Relaxed structures from a DFT study of the gas-phase reaction Al(CH3CH(CH3)O)(CH3)2 + SiH3OH → Al(OSiH3)(CH3)2 + CH3CH(CH3)OH; second reactant: a molecular model of a lone silanol, in its smallest model, surface modeled: silica

They can include metastable forms and fragments. Learned potentials proposed many of the starting structures.

A free molecule (1 Al, 2 C, 9 H, 1 O and 1 Si atoms, singlet), relaxed in ωB97X-D3(BJ):
14
pbc="F F F"
Al -0.286 -0.123 0.494
C 1.332 0.257 1.506
H 1.5 -0.488 2.302
H 2.232 0.29 0.871
H 1.25 1.237 2.009
C -1.979 -0.677 1.269
H -2.818 -0.082 0.87
H -1.993 -0.596 2.368
H -2.195 -1.729 1.013
O -0.237 0.044 -1.199
Si 0.598 0.385 -2.549
H 0.514 -0.752 -3.506
H 0.045 1.6 -3.206
H 2.037 0.633 -2.243

The products' complex (1 Al, 5 C, 17 H, 2 O and 1 Si atoms, singlet), relaxed in ωB97X-D3(BJ):
26
pbc="F F F"
Al 0.818 0.807 0.111
C 0.738 0.861 2.072
H -0.259 1.15 2.451
H 1.015 -0.09 2.56
H 1.444 1.62 2.453
C 2.393 0.088 -0.802
H 2.222 -0.034 -1.886
H 3.262 0.76 -0.691
H 2.704 -0.895 -0.406
C -2.531 -1.932 -0.145
H -3.275 -1.126 -0.249
H -2.342 -2.371 -1.137
H -2.968 -2.707 0.503
C -1.239 -1.417 0.467
H -1.437 -0.959 1.45
C -0.163 -2.478 0.599
H 0.758 -2.054 1.024
H -0.512 -3.279 1.269
H 0.071 -2.914 -0.384
O -0.691 -0.374 -0.393
O 0.017 2.144 -0.677
H -1.374 0.261 -0.659
Si 0.279 3.416 -1.64
H -0.999 3.843 -2.28
H 0.82 4.58 -0.881
H 1.249 3.098 -2.728

The reactants' complex (1 Al, 5 C, 17 H, 2 O and 1 Si atoms, singlet), relaxed in ωB97X-D3(BJ):
26
pbc="F F F"
Al 0.687 0.596 0.204
C 1.333 0.816 2.038
H 0.626 1.405 2.648
H 1.473 -0.151 2.551
H 2.298 1.351 2.075
C 0.62 2.138 -1.008
H 0.314 1.873 -2.035
H -0.12 2.872 -0.641
H 1.581 2.678 -1.073
C -2.498 0.239 0.903
H -1.945 1.077 1.36
H -2.856 0.562 -0.088
H -3.371 0.029 1.542
C -1.6 -0.99 0.76
H -1.247 -1.278 1.772
C -2.351 -2.175 0.16
H -1.681 -3.043 0.065
H -3.208 -2.465 0.789
H -2.724 -1.915 -0.844
O -0.485 -0.69 -0.053
O 1.918 -0.654 -0.744
H 1.22 -1.342 -0.786
Si 2.814 -0.302 -2.129
H 1.909 -0.001 -3.26
H 3.649 0.858 -1.763
H 3.643 -1.489 -2.442
